Relaxed structures: In0.375Ga0.625As0.8125Sb0.1875/Al0.4375Ga0.5625As0.5Sb0.5 on InP(001)

Each layer is strained to the substrate's lattice, and an alloy is one quasirandom cell.

A superlattice of the two layers (Al11As32Ga28In9Sb16), relaxed in r2SCAN:
96
Lattice="8.3226 0 0 0 8.3226 0 0 0 35.4345" pbc="T T T"
Ga 4.174 4.208 0.643
Ga 8.304 4.096 0.692
Ga 4.141 8.309 0.719
In 0.029 0.07 0.819
As 2.087 4.062 2.015
As 6.232 4.08 2.066
As 2.216 0.108 2.244
As 6.119 0.114 2.198
Ga 6.178 2.137 3.621
Ga 2.146 2.168 3.607
In 2.047 6.171 3.558
In 6.283 6.223 3.59
As 0.014 2.122 4.903
As 4.148 2.231 5.112
As 0.02 6.226 5.159
Sb 4.148 6.133 5.302
In 0.081 0.088 6.567
In 4.059 0.153 6.715
In 0.002 4.088 6.661
Ga 4.158 4.043 6.807
As 2.144 4.099 8.222
As 6.177 4.087 8.219
As 2.024 0.036 8.335
Sb 6.279 0.021 8.324
Ga 2.028 6.19 9.603
Ga 2.089 2.109 9.693
Ga 6.297 6.084 9.668
Ga 6.222 2.188 9.763
As 0.011 2.206 11.014
As 4.144 2.105 11.133
As 0.015 6.089 11.059
Sb 4.15 6.221 11.188
In 8.305 0.031 12.451
Ga 0.027 4.09 12.542
Ga 4.169 0.133 12.614
Ga 4.136 4.032 12.653
As 6.278 4.024 13.945
As 2.123 0.134 13.973
As 6.192 0.126 14.015
As 2.044 4.031 13.99
In 6.313 6.215 15.39
In 2.022 6.257 15.377
Ga 2.05 2.067 15.493
Ga 6.266 2.096 15.506
As 0.009 2.066 16.936
As 4.145 2.073 16.879
As 0.014 6.264 17.033
Sb 4.159 6.224 17.066
Ga 0.067 4.154 18.326
Al 0.002 0.014 18.386
Ga 4.161 0.128 18.418
Ga 4.083 4.001 18.4
As 2.08 0.023 19.781
As 6.241 0.026 19.79
As 2.069 4.144 19.799
Sb 6.244 4.128 19.866
Al 2.062 2.077 21.15
Al 2.165 6.255 21.166
Ga 6.271 1.946 21.307
Al 6.133 6.38 21.288
Sb 0.027 6.287 22.738
As 4.113 6.294 22.71
Sb 0.05 2.031 22.826
Sb 4.128 2.056 22.778
Ga 4.16 4.292 24.172
Al 8.32 4.181 24.303
Ga 4.061 8.216 24.287
Al 0.136 8.294 24.435
Sb 2.128 4.194 25.824
Sb 6.192 4.206 25.835
As 2.138 8.271 25.841
Sb 6.208 8.288 25.83
Ga 2.188 1.973 27.25
Ga 6.118 2.08 27.36
Al 2.096 6.347 27.368
Ga 6.237 6.254 27.461
As 4.116 2.042 28.783
Sb 0.029 2.059 28.782
As 0.038 6.291 28.78
As 4.134 6.281 28.771
Ga 4.063 4.177 30.077
Ga 0.117 4.284 30.2
Ga 4.156 8.304 30.208
Al 0.006 8.208 30.318
As 2.145 4.227 31.617
Sb 6.199 4.209 31.592
As 2.119 8.27 31.648
As 6.204 8.26 31.637
Al 2.117 2.096 32.89
Ga 6.218 1.991 32.979
Al 2.214 6.245 33.11
Al 6.096 6.332 33.188
Sb 0.021 2.123 34.444
Sb 4.15 2.068 34.551
Sb 0.01 6.197 34.589
As 4.138 6.282 34.697
